Relaxed structures from a DFT study of an adatom of Sb on free-standing monolayer InSe

They can include metastable forms and reference structures, such as a clean host or a free molecule. Learned potentials proposed many of the starting structures, and made any amorphous part.

A slab (In72SbSe72, charge +2, net moment 1 μB), relaxed in r2SCAN+rVV10:
145
Lattice="24.0428 0 0 -12.0214 20.8217 0 0 0 21" pbc="T T F"
Se 7.92 16.139 6.971
Se 12.086 16.171 7.014
Se -9.96 19.697 7.028
Se 10.031 19.732 7.014
Se 4.028 2.342 7.117
Se 8.031 2.323 7.133
Se 12.031 2.318 7.145
Se 16.03 2.321 7.15
Se 0.013 2.363 7.091
Se -2.006 5.795 7.141
Se 2.008 5.801 7.134
Se 6.019 5.798 7.135
Se 10.027 5.789 7.146
Se -0.005 9.255 7.142
Se 4.002 9.253 7.137
Se 8.017 9.256 7.14
Se -6.001 12.716 7.142
Se -2.006 12.72 7.143
Se 1.988 12.715 7.132
Se 5.986 12.703 7.117
Se 10.016 12.71 7.13
Se -7.964 16.18 7.092
Se -3.99 16.19 7.135
Se -0.003 16.19 7.138
Se 3.977 16.183 7.117
Se -5.975 19.668 7.117
Se -1.986 19.665 7.136
Se 2.007 19.666 7.139
Se 5.998 19.669 7.129
Se 20.031 2.331 7.159
Se 14.032 5.788 7.157
Se 18.033 5.786 7.157
Se -4.009 9.253 7.152
Se 12.029 9.251 7.151
Se 16.032 9.254 7.158
Se 14.038 12.711 7.159
In 9.977 17.327 8.026
In 0.055 0.03 8.265
In 7.984 13.867 8.35
In 12.021 13.89 8.33
In 5.984 17.331 8.349
In -9.964 17.383 8.265
In 8.022 20.817 8.329
In 4.057 0.028 8.361
In 8.045 0.014 8.408
In 12.025 0.008 8.42
In 16.006 0.014 8.417
In -1.988 3.494 8.403
In 2.028 3.496 8.396
In 6.038 3.489 8.407
In 10.029 3.476 8.422
In 14.02 3.476 8.431
In 18.012 3.487 8.435
In -4.006 6.947 8.431
In 0.004 6.95 8.419
In 4.016 6.946 8.418
In 8.023 6.939 8.42
In 12.025 6.933 8.431
In 16.029 6.941 8.437
In -6.004 10.408 8.432
In -2.003 10.411 8.426
In 1.998 10.407 8.418
In 6.003 10.395 8.413
In 10.019 10.383 8.419
In 14.03 10.384 8.436
In -7.986 13.882 8.404
In -3.997 13.88 8.42
In -0.006 13.878 8.419
In 3.984 13.868 8.398
In -5.976 17.36 8.397
In -1.994 17.356 8.419
In 1.986 17.352 8.413
In 9.817 17.235 10.78
In 0.195 0.095 11.045
In -9.838 17.472 11.044
In 19.826 0.087 11.132
In 11.992 13.656 11.133
In 7.977 13.839 11.142
In 5.956 17.339 11.141
In 8.051 0.015 11.195
In 12.018 0.007 11.207
In 15.974 0.016 11.206
In 4.107 0.057 11.155
In -1.993 3.479 11.185
In 2.035 3.5 11.186
In 6.042 3.493 11.194
In 10.028 3.475 11.209
In 14.017 3.477 11.219
In 18.002 3.495 11.223
In -4.003 6.943 11.217
In 0.001 6.944 11.205
In 4.014 6.945 11.205
In 8.018 6.933 11.208
In 12.023 6.93 11.219
In 16.029 6.94 11.225
In -6.006 10.412 11.218
In -2.004 10.41 11.212
In 1.996 10.406 11.205
In 6 10.394 11.199
In 10.005 10.354 11.207
In 14.032 10.372 11.225
In -8.001 13.884 11.187
In -4.003 13.88 11.207
In -0.008 13.877 11.205
In 3.983 13.867 11.184
In 1.985 17.349 11.199
In -5.969 17.364 11.187
In -1.996 17.355 11.206
Se 11.983 16.322 12.191
Se 10.109 19.567 12.191
Se 0.015 2.287 12.448
Se -8.029 16.221 12.448
Se 8.039 16.208 12.383
Se -9.962 19.696 12.428
Se 4.026 2.329 12.465
Se 8.022 2.318 12.482
Se 12.023 2.313 12.494
Se 16.025 2.309 12.503
Se 20.046 2.299 12.48
Se -1.998 5.765 12.486
Se 2.006 5.783 12.483
Se 6.014 5.79 12.488
Se 10.018 5.785 12.494
Se 14.028 5.785 12.502
Se 18.039 5.787 12.508
Se -0.002 9.249 12.489
Se -4.006 9.253 12.496
Se 4.003 9.255 12.486
Se 8.002 9.251 12.493
Se 12.017 9.252 12.504
Se 16.035 9.258 12.508
Se -6.024 12.738 12.487
Se -2.009 12.724 12.489
Se 2.001 12.722 12.481
Se 6.007 12.73 12.461
Se 9.978 12.716 12.473
Se 14.017 12.74 12.481
Se -4.006 16.196 12.484
Se 0 16.19 12.486
Se 4.011 16.188 12.461
Se 5.985 19.634 12.472
Se -5.987 19.674 12.466
Se -1.996 19.665 12.488
Se 1.995 19.656 12.492
Sb 11.068 17.957 14.029

A slab (In72SbSe72, net moment 3 μB), relaxed in r2SCAN+rVV10:
145
Lattice="24.0428 0 0 -12.0214 20.8217 0 0 0 21" pbc="T T F"
Se 0.002 2.316 6.321
Se 4.009 2.313 6.325
Se 8.016 2.314 6.323
Se 12.023 2.315 6.321
Se 16.031 2.315 6.322
Se 20.039 2.316 6.32
Se -2.002 5.784 6.324
Se 2.006 5.784 6.322
Se 6.013 5.784 6.322
Se 10.02 5.785 6.322
Se 14.027 5.785 6.322
Se 18.034 5.785 6.322
Se -4.005 9.255 6.322
Se 0.002 9.254 6.321
Se 4.009 9.254 6.32
Se 8.017 9.254 6.321
Se 12.024 9.255 6.323
Se 16.031 9.255 6.323
Se -6.009 12.725 6.324
Se -2.002 12.725 6.321
Se 2.005 12.725 6.32
Se 6.013 12.725 6.318
Se 10.021 12.724 6.317
Se 14.029 12.725 6.321
Se -8.011 16.195 6.322
Se -4.006 16.195 6.322
Se 0.001 16.195 6.32
Se 4.009 16.195 6.317
Se 8.02 16.197 6.324
Se 12.023 16.197 6.329
Se -10.014 19.667 6.319
Se -6.009 19.666 6.325
Se -2.002 19.666 6.322
Se 2.005 19.666 6.32
Se 6.012 19.667 6.315
Se 10.021 19.664 6.329
In 0.006 0.003 7.596
In 4.008 0 7.601
In 8.016 0.001 7.599
In 12.023 0.001 7.596
In 16.032 0 7.595
In 20.035 0.002 7.594
In -2.001 3.47 7.598
In 2.005 3.472 7.599
In 6.013 3.471 7.599
In 10.02 3.471 7.597
In 14.027 3.471 7.597
In 18.035 3.471 7.597
In -4.005 6.942 7.598
In 0.003 6.942 7.598
In 4.009 6.941 7.597
In 8.016 6.941 7.597
In 12.024 6.941 7.598
In 16.031 6.941 7.598
In -6.008 10.411 7.599
In -2.001 10.412 7.597
In 2.006 10.411 7.595
In 6.013 10.412 7.594
In 10.02 10.413 7.597
In 14.028 10.412 7.598
In -8.012 13.882 7.599
In -4.005 13.882 7.598
In 0.002 13.882 7.595
In 4.009 13.882 7.593
In 8.017 13.88 7.593
In 12.023 13.879 7.595
In -10.013 17.354 7.597
In -6.008 17.352 7.599
In -2.001 17.352 7.597
In 2.006 17.352 7.594
In 6.012 17.354 7.591
In 10.02 17.352 7.608
In 0.005 0.005 10.38
In 4.007 -0.001 10.386
In 8.017 0.001 10.383
In 12.024 0.001 10.381
In 16.033 -0.001 10.38
In 20.034 0.004 10.379
In -2.002 3.47 10.384
In 2.006 3.472 10.384
In 6.013 3.471 10.384
In 10.02 3.471 10.382
In 14.027 3.471 10.382
In 18.034 3.472 10.381
In -4.006 6.942 10.383
In 0.003 6.942 10.382
In 4.01 6.942 10.382
In 8.017 6.941 10.382
In 12.023 6.941 10.383
In 16.031 6.941 10.383
In -6.009 10.411 10.383
In -2.001 10.412 10.382
In 2.006 10.412 10.38
In 6.012 10.411 10.379
In 10.02 10.414 10.382
In 14.028 10.411 10.383
In -8.012 13.882 10.385
In -4.004 13.882 10.383
In 0.002 13.882 10.38
In 4.009 13.882 10.378
In 8.015 13.879 10.378
In 12.025 13.878 10.38
In -10.011 17.353 10.381
In -6.007 17.352 10.384
In -2.001 17.352 10.381
In 2.005 17.352 10.379
In 6.009 17.353 10.376
In 10.02 17.351 10.394
Se 0.003 2.316 11.66
Se 4.009 2.315 11.659
Se 8.017 2.315 11.659
Se 12.024 2.314 11.657
Se 16.031 2.313 11.655
Se 20.037 2.315 11.658
Se -2.001 5.785 11.657
Se 2.006 5.786 11.658
Se 6.013 5.785 11.658
Se 10.02 5.785 11.658
Se 14.027 5.784 11.658
Se 18.034 5.785 11.658
Se -4.004 9.255 11.658
Se 0.003 9.256 11.657
Se 4.009 9.256 11.656
Se 8.016 9.256 11.656
Se 12.023 9.255 11.657
Se 16.031 9.254 11.659
Se -6.008 12.725 11.658
Se -2 12.725 11.657
Se 2.006 12.726 11.654
Se 6.012 12.724 11.655
Se 10.019 12.728 11.658
Se 14.027 12.724 11.659
Se -8.011 16.196 11.661
Se -4.003 16.195 11.658
Se 0.003 16.195 11.656
Se 4.008 16.195 11.654
Se 8.01 16.193 11.659
Se 12.029 16.192 11.66
Se -10.019 19.664 11.662
Se -6.008 19.666 11.659
Se -2 19.666 11.657
Se 2.007 19.665 11.655
Se 6.014 19.664 11.657
Se 10.019 19.672 11.659
Sb 10.032 17.359 14.685

A slab (In72SbSe72, net moment 1 μB), relaxed in r2SCAN+rVV10:
145
Lattice="24.0428 0 0 -12.0214 20.8217 0 0 0 21" pbc="T T F"
Se 0.003 2.332 6.693
Se 4.006 2.309 6.729
Se 8.014 2.31 6.716
Se 12.021 2.31 6.712
Se 16.031 2.312 6.717
Se 20.033 2.336 6.684
Se -2.002 5.782 6.725
Se 2.006 5.784 6.718
Se 6.011 5.781 6.716
Se 10.019 5.781 6.714
Se 14.026 5.782 6.712
Se 18.031 5.788 6.713
Se -4.006 9.254 6.718
Se 0 9.253 6.72
Se 4.006 9.251 6.718
Se 8.014 9.251 6.712
Se 12.023 9.252 6.712
Se 16.03 9.254 6.718
Se -6.009 12.723 6.72
Se -2.003 12.722 6.721
Se 2.003 12.723 6.721
Se 6.002 12.716 6.707
Se 10.021 12.724 6.715
Se 14.028 12.721 6.717
Se -8.016 16.194 6.732
Se -4.007 16.191 6.721
Se 0 16.19 6.72
Se 4.016 16.196 6.744
Se 7.99 16.18 6.699
Se 12.038 16.184 6.698
Se 5.983 19.645 6.686
Se -10 19.652 6.697
Se -6.007 19.661 6.719
Se -2.005 19.66 6.717
Se 1.992 19.654 6.704
Se 10.018 19.671 6.761
In 19.984 0.02 7.939
In 10.011 17.312 7.944
In 0.039 0.022 7.971
In 8.017 -0.002 7.994
In 2.002 3.473 7.996
In 6.015 3.469 7.994
In 10.02 3.467 7.989
In 14.024 3.468 7.987
In 18.032 3.475 7.987
In 22.039 3.463 7.987
In -4.01 6.942 7.993
In 0.004 6.941 7.996
In 4.01 6.94 7.994
In 8.016 6.938 7.989
In 12.022 6.938 7.989
In 16.026 6.94 7.991
In -6.009 10.409 7.995
In -2.003 10.409 7.996
In 2.005 10.409 7.996
In 6.011 10.408 7.99
In 10.019 10.407 7.987
In 14.024 10.407 7.992
In -4.006 13.878 7.997
In 0 13.878 7.998
In 4.009 13.872 7.999
In 8.005 13.866 7.991
In 12.025 13.876 7.992
In 16.03 13.874 7.997
In -6.006 17.35 7.999
In -2.002 17.348 7.995
In 1.999 17.352 7.997
In 6.021 17.358 8.016
In 14.021 17.354 7.998
In -8.011 20.813 7.996
In 0.001 20.818 7.989
In 3.991 20.813 7.989
In 19.882 0.053 10.715
In 10.002 17.199 10.72
In 8.021 -0.001 10.779
In 12.028 -0.002 10.773
In 0.128 0.051 10.761
In 2.008 3.48 10.783
In 6.018 3.47 10.778
In 10.021 3.468 10.774
In 14.024 3.469 10.771
In 18.03 3.479 10.776
In 22.041 3.452 10.775
In -4.008 6.939 10.777
In 0.003 6.938 10.78
In 4.012 6.942 10.779
In 8.017 6.939 10.774
In 12.023 6.938 10.774
In 16.026 6.94 10.776
In -6.009 10.408 10.78
In -2.002 10.409 10.781
In 2.005 10.409 10.781
In 6.013 10.409 10.775
In 10.02 10.407 10.771
In 14.024 10.406 10.777
In -8.012 13.875 10.781
In -4.005 13.878 10.782
In 0.002 13.879 10.783
In 4.011 13.875 10.783
In 8.006 13.889 10.782
In 12.031 13.873 10.781
In -6.007 17.35 10.783
In -2 17.349 10.781
In 2.005 17.353 10.782
In 6.032 17.365 10.813
In 14.018 17.357 10.788
In -8.003 20.815 10.784
In 4.026 20.805 10.78
Se 9.983 19.65 11.817
Se 4.011 2.312 12.049
Se 12.024 2.311 12.049
Se 16.029 2.312 12.039
Se -2.004 5.77 12.043
Se 10.02 5.781 12.049
Se 8.017 9.252 12.049
Se 10.019 12.721 12.042
Se 0.008 2.326 12.077
Se 8.019 2.312 12.054
Se 20.031 2.31 12.06
Se 2.009 5.79 12.06
Se 6.015 5.783 12.053
Se 14.025 5.781 12.051
Se 18.03 5.786 12.054
Se -4.005 9.25 12.056
Se 0.001 9.251 12.056
Se 4.011 9.253 12.054
Se 12.022 9.25 12.051
Se 16.029 9.252 12.053
Se -6.008 12.721 12.058
Se -2.002 12.722 12.057
Se 2.005 12.722 12.058
Se 6.013 12.717 12.057
Se 14.028 12.717 12.058
Se -8.018 16.193 12.051
Se -4.005 16.191 12.058
Se 0.003 16.193 12.057
Se 4.012 16.193 12.052
Se 8.019 16.188 12.106
Se 12.019 16.189 12.071
Se -9.989 19.656 12.097
Se -6 19.662 12.059
Se -1.997 19.664 12.052
Se 2.008 19.667 12.053
Se 6.012 19.664 12.121
Sb 9.567 19.172 14.316

A slab (In72SbSe72, charge +1, net moment 2 μB), relaxed in r2SCAN+rVV10:
145
Lattice="24.0428 0 0 -12.0214 20.8217 0 0 0 21" pbc="T T F"
Se 20.028 2.349 6.729
Se 0.009 2.35 6.728
Se 7.986 16.168 6.727
Se 12.05 16.168 6.726
Se -9.981 19.653 6.727
Se 5.976 19.653 6.729
Se 4.012 2.316 6.78
Se 8.017 2.314 6.779
Se 12.019 2.314 6.779
Se 16.024 2.316 6.781
Se -2.003 5.795 6.775
Se 2.008 5.793 6.774
Se 6.013 5.785 6.779
Se 10.018 5.783 6.781
Se 14.024 5.785 6.779
Se 18.028 5.793 6.775
Se -4.007 9.257 6.777
Se 0 9.257 6.777
Se 4.006 9.254 6.779
Se 8.014 9.251 6.779
Se 12.022 9.251 6.779
Se 16.03 9.254 6.779
Se -6.007 12.721 6.777
Se -2.003 12.724 6.778
Se 2 12.722 6.777
Se 6.004 12.715 6.774
Se 10.018 12.718 6.78
Se 14.032 12.715 6.774
Se -8.003 16.188 6.774
Se -4.003 16.192 6.777
Se -0.003 16.192 6.777
Se 3.997 16.188 6.774
Se -5.999 19.663 6.774
Se -2.003 19.663 6.779
Se 1.994 19.663 6.774
Se 10.018 19.664 6.769
In 0.044 0.024 7.934
In 19.994 0.023 7.936
In 10.018 17.301 7.932
In 4.026 0 8.041
In 16.011 0 8.042
In -2.003 3.479 8.021
In 2.013 3.486 8.042
In 18.023 3.485 8.042
In 8.006 13.865 8.041
In 12.031 13.864 8.041
In -10.01 17.346 8.019
In 6.003 17.346 8.021
In 8.022 0.003 8.055
In 12.015 0.003 8.056
In 6.021 3.476 8.055
In 10.018 3.472 8.058
In 14.015 3.476 8.056
In -4.011 6.95 8.051
In 0.005 6.95 8.051
In 4.014 6.945 8.056
In 8.017 6.939 8.058
In 12.02 6.939 8.058
In 16.022 6.945 8.056
In -6.01 10.41 8.056
In -2.003 10.413 8.055
In 2.003 10.411 8.056
In 6.01 10.402 8.056
In 10.018 10.398 8.055
In 14.026 10.402 8.055
In -8.008 13.872 8.05
In -4.004 13.879 8.055
In -0.002 13.879 8.055
In 4.001 13.872 8.051
In -6 17.35 8.051
In 1.993 17.35 8.051
In -2.003 17.35 8.056
In 0.211 0.121 10.706
In 19.826 0.121 10.708
In 10.018 17.109 10.705
In 4.047 0.004 10.832
In 8.025 0.003 10.841
In 12.012 0.003 10.841
In 15.989 0.004 10.832
In -2.003 3.476 10.808
In 2.027 3.502 10.832
In 6.024 3.477 10.841
In 10.018 3.473 10.844
In 14.012 3.477 10.841
In 18.008 3.502 10.833
In -4.009 6.948 10.836
In 0.003 6.948 10.836
In 4.016 6.947 10.842
In 8.017 6.939 10.844
In 12.019 6.939 10.844
In 16.02 6.947 10.841
In -6.01 10.411 10.842
In -2.003 10.413 10.84
In 2.003 10.411 10.842
In 6.009 10.4 10.842
In 10.018 10.395 10.841
In 14.027 10.4 10.841
In 7.999 13.845 10.832
In 12.037 13.844 10.832
In -8.008 13.874 10.835
In -4.005 13.879 10.84
In -0.002 13.879 10.84
In 4.001 13.874 10.836
In -10.012 17.347 10.806
In -6.002 17.349 10.835
In -2.003 17.35 10.842
In 1.995 17.349 10.836
In 6.005 17.348 10.807
Se 10.019 19.664 11.695
Se 0.003 2.317 12.104
Se 4.008 2.313 12.108
Se 8.016 2.313 12.122
Se 12.02 2.313 12.122
Se 16.028 2.314 12.108
Se 20.033 2.318 12.105
Se -2.003 5.77 12.101
Se 2.005 5.792 12.12
Se 6.011 5.784 12.122
Se 10.018 5.783 12.123
Se 14.025 5.784 12.122
Se 18.031 5.792 12.12
Se -4.005 9.253 12.119
Se -0.002 9.253 12.119
Se 4.005 9.255 12.122
Se 8.014 9.253 12.122
Se 12.022 9.253 12.122
Se 16.031 9.255 12.122
Se -6.01 12.726 12.118
Se -2.003 12.724 12.119
Se 2.003 12.726 12.119
Se 6.004 12.719 12.12
Se 10.018 12.723 12.107
Se 14.032 12.719 12.119
Se -8.025 16.201 12.1
Se -4.008 16.193 12.118
Se 0.002 16.193 12.118
Se 4.019 16.201 12.1
Se 8.012 16.191 12.103
Se 12.024 16.19 12.102
Se -10.012 19.664 12.103
Se -6.002 19.661 12.119
Se -2.003 19.662 12.122
Se 1.995 19.661 12.12
Se 6.005 19.664 12.104
Sb 10.026 19.656 14.274

A slab (In72SbSe72, charge +1), relaxed in r2SCAN+rVV10:
145
Lattice="24.0428 0 0 -12.0214 20.8217 0 0 0 21" pbc="T T F"
Se 12.081 16.16 6.931
Se 5.955 19.697 6.943
Se 7.999 2.319 7.035
Se 12.001 2.325 7.018
Se 16.008 2.349 6.998
Se 20.023 2.346 7.007
Se -2.001 5.782 7.043
Se 6.003 5.788 7.049
Se 10.006 5.794 7.036
Se 14.013 5.804 7.024
Se 18.028 5.799 7.027
Se -3.999 9.251 7.036
Se 0.006 9.25 7.045
Se 12.015 9.265 7.036
Se 16.033 9.256 7.03
Se -5.995 12.715 7.027
Se -1.997 12.719 7.035
Se 2.006 12.723 7.041
Se 10.01 12.729 7.042
Se 14.045 12.71 7.013
Se -7.993 16.184 7.014
Se -4.007 16.19 7.028
Se -0.016 16.19 7.025
Se 3.974 16.19 7.006
Se 7.96 16.192 6.983
Se -10.027 19.67 7.042
Se -6.024 19.665 7.035
Se -2.027 19.665 7.023
Se 1.963 19.665 6.996
Se 9.992 19.713 6.987
Se -0.002 2.308 7.073
Se 3.998 2.315 7.052
Se 2.002 5.778 7.055
Se 4.011 9.257 7.054
Se 8.008 9.261 7.051
Se 6.015 12.728 7.071
In 10.045 17.334 8.081
In 19.964 0.023 8.229
In 5.957 17.402 8.228
In 4.011 0.004 8.32
In 8.004 0.006 8.308
In 11.994 0.011 8.29
In 15.973 0.032 8.253
In 2.009 3.475 8.338
In 6.007 3.475 8.323
In 10.005 3.478 8.307
In 14.001 3.488 8.291
In 18.008 3.489 8.292
In 22.022 3.477 8.315
In -4.01 6.943 8.314
In -0.001 6.942 8.325
In 4.004 6.942 8.329
In 8.009 6.941 8.323
In 12.011 6.946 8.309
In 16.021 6.945 8.307
In -6.004 10.405 8.309
In -2 10.409 8.315
In 2.002 10.411 8.324
In 6.009 10.402 8.337
In 10.016 10.405 8.32
In 14.032 10.403 8.306
In -7.996 13.87 8.295
In -3.999 13.878 8.308
In -0.003 13.883 8.312
In 3.993 13.892 8.313
In 8.018 13.906 8.294
In 12.047 13.869 8.269
In -9.996 17.336 8.27
In -6.001 17.349 8.305
In -2.012 17.356 8.305
In 1.975 17.363 8.29
In 12.002 20.806 8.297
In 10.18 17.254 10.843
In 15.977 0.029 11.04
In 19.869 0.06 11.01
In 5.878 17.466 11.009
In 0.135 0.008 11.101
In 4.038 0 11.107
In 8.015 0.005 11.094
In 11.997 0.013 11.075
In 2.012 3.473 11.124
In 6.01 3.473 11.109
In 10.006 3.477 11.093
In 14.001 3.485 11.076
In 18.003 3.491 11.08
In 22.024 3.461 11.097
In -0.002 6.938 11.11
In 4.005 6.942 11.116
In 8.011 6.94 11.109
In 12.017 6.937 11.095
In 16.022 6.942 11.093
In 20.036 6.936 11.099
In -5.999 10.4 11.095
In -1.998 10.408 11.101
In 2.005 10.414 11.109
In 6.013 10.402 11.124
In 10.033 10.384 11.107
In 14.039 10.396 11.091
In 8.076 13.761 11.098
In -7.983 13.863 11.08
In -3.992 13.876 11.094
In 0.005 13.883 11.097
In 4.008 13.898 11.095
In 12.079 13.858 11.056
In -9.971 17.314 11.057
In -5.991 17.347 11.09
In -2.008 17.356 11.091
In 1.971 17.367 11.078
Se 8.024 16.322 12.191
Se 9.912 19.591 12.188
Se 16.005 2.321 12.344
Se 12.037 16.185 12.329
Se 1.984 19.681 12.344
Se -0.015 2.285 12.387
Se 4.008 2.304 12.393
Se 8.011 2.314 12.378
Se 12.012 2.319 12.361
Se 20.007 2.305 12.36
Se -2.006 5.765 12.379
Se 1.999 5.781 12.395
Se 6.008 5.785 12.389
Se 10.016 5.786 12.378
Se 14.02 5.786 12.37
Se 18.026 5.785 12.373
Se -3.998 9.245 12.377
Se 12.035 9.25 12.38
Se 0.004 9.252 12.383
Se 4.007 9.26 12.395
Se 8.022 9.258 12.393
Se 16.037 9.251 12.374
Se -5.993 12.715 12.37
Se -1.991 12.722 12.376
Se 2.019 12.736 12.377
Se 10.083 12.718 12.388
Se 14.05 12.717 12.362
Se 6.029 12.752 12.385
Se -7.996 16.177 12.361
Se -4 16.189 12.373
Se -0.004 16.199 12.371
Se 4 16.224 12.357
Se -9.979 19.612 12.39
Se -6 19.655 12.379
Se -2.008 19.668 12.368
Se 5.947 19.701 12.374
Sb 8.959 17.963 14.069

A slab (In72SbSe72, charge +1, net moment 2 μB), relaxed in HSE06:
145
Lattice="24.2335 0 0 -12.1167 20.9868 0 0 0 21" pbc="T T F"
Se 4.043 2.334 6.745
Se 8.08 2.332 6.742
Se 12.115 2.332 6.742
Se 16.152 2.334 6.746
Se 0.007 2.361 6.707
Se 20.188 2.361 6.706
Se -2.019 5.838 6.742
Se 2.023 5.837 6.74
Se 6.06 5.831 6.742
Se 10.097 5.829 6.743
Se 14.135 5.831 6.743
Se 18.172 5.837 6.741
Se -4.039 9.33 6.742
Se 0 9.33 6.742
Se 4.038 9.328 6.743
Se 8.078 9.325 6.742
Se 12.117 9.325 6.742
Se 16.157 9.328 6.743
Se -6.056 12.823 6.742
Se -2.019 12.825 6.742
Se 2.017 12.823 6.742
Se 6.054 12.818 6.74
Se 10.097 12.82 6.746
Se 14.141 12.818 6.741
Se -8.07 16.318 6.742
Se -4.036 16.321 6.742
Se -0.003 16.321 6.742
Se 4.031 16.318 6.742
Se 8.055 16.301 6.705
Se 12.14 16.301 6.705
Se -10.068 19.812 6.707
Se -6.05 19.82 6.74
Se -2.019 19.819 6.743
Se 2.011 19.82 6.74
Se 6.029 19.811 6.706
Se 10.097 19.82 6.75
In 0.039 0.022 7.899
In 20.156 0.022 7.899
In 10.097 17.443 7.897
In 4.058 0.002 7.988
In 8.085 0.003 7.997
In 12.11 0.003 7.997
In 16.137 0.002 7.988
In -2.019 3.507 7.972
In 2.031 3.512 7.988
In 6.069 3.504 7.997
In 10.097 3.5 7.998
In 14.126 3.504 7.997
In 18.164 3.512 7.988
In -4.043 7.004 7.995
In 0.005 7.004 7.995
In 4.046 7 7.997
In 8.08 6.994 7.998
In 12.115 6.994 7.998
In 16.149 7 7.998
In -6.058 10.493 7.998
In -2.019 10.496 7.997
In 2.019 10.493 7.998
In 6.058 10.485 7.997
In 10.097 10.481 7.997
In 14.137 10.485 7.998
In -8.072 13.982 7.995
In -4.037 13.99 7.997
In -0.002 13.989 7.997
In 4.034 13.982 7.995
In 8.071 13.974 7.988
In 12.124 13.974 7.988
In -10.089 17.484 7.972
In -6.048 17.488 7.995
In -2.019 17.488 7.998
In 2.01 17.488 7.995
In 6.05 17.484 7.971
In 0.201 0.116 10.689
In 19.994 0.116 10.689
In 10.097 17.257 10.687
In 4.08 0.007 10.792
In 8.089 0.004 10.797
In 12.106 0.005 10.797
In 16.115 0.007 10.792
In -2.019 3.507 10.772
In 2.047 3.53 10.792
In 6.073 3.506 10.797
In 10.097 3.501 10.799
In 14.122 3.506 10.797
In 18.149 3.529 10.793
In -4.042 7.004 10.794
In 0.004 7.004 10.794
In 4.049 7.002 10.797
In 8.081 6.993 10.799
In 12.114 6.994 10.799
In 16.146 7.002 10.797
In -6.058 10.493 10.799
In -2.019 10.496 10.797
In 2.019 10.493 10.798
In 6.057 10.481 10.797
In 10.097 10.476 10.797
In 14.138 10.481 10.797
In -8.072 13.984 10.794
In -4.037 13.99 10.797
In -0.002 13.989 10.797
In 4.033 13.984 10.793
In 8.064 13.952 10.792
In 12.131 13.952 10.792
In -10.089 17.484 10.772
In -6.049 17.488 10.794
In -2.019 17.488 10.798
In 2.01 17.487 10.794
In 6.05 17.484 10.771
Se 10.098 19.82 11.709
Se 0.007 2.344 12.048
Se 4.043 2.334 12.047
Se 16.152 2.334 12.047
Se 20.189 2.344 12.048
Se -2.019 5.82 12.04
Se 10.097 12.82 12.046
Se -8.086 16.328 12.04
Se 4.047 16.327 12.039
Se 8.071 16.312 12.046
Se 12.124 16.312 12.047
Se -10.083 19.82 12.047
Se 6.045 19.82 12.047
Se 8.08 2.332 12.056
Se 12.115 2.332 12.056
Se 2.023 5.839 12.056
Se 6.06 5.831 12.056
Se 10.097 5.829 12.056
Se 14.135 5.831 12.056
Se 18.172 5.839 12.056
Se -4.037 9.327 12.054
Se -0.001 9.327 12.054
Se 4.038 9.328 12.056
Se 8.077 9.325 12.056
Se 12.118 9.325 12.056
Se 16.157 9.328 12.057
Se -6.058 12.826 12.054
Se -2.019 12.825 12.054
Se 2.019 12.826 12.054
Se 6.051 12.817 12.055
Se 14.143 12.817 12.056
Se -4.04 16.322 12.054
Se 0.001 16.321 12.054
Se -6.048 19.818 12.056
Se -2.019 19.819 12.056
Se 2.009 19.818 12.056
Sb 10.11 19.817 14.295
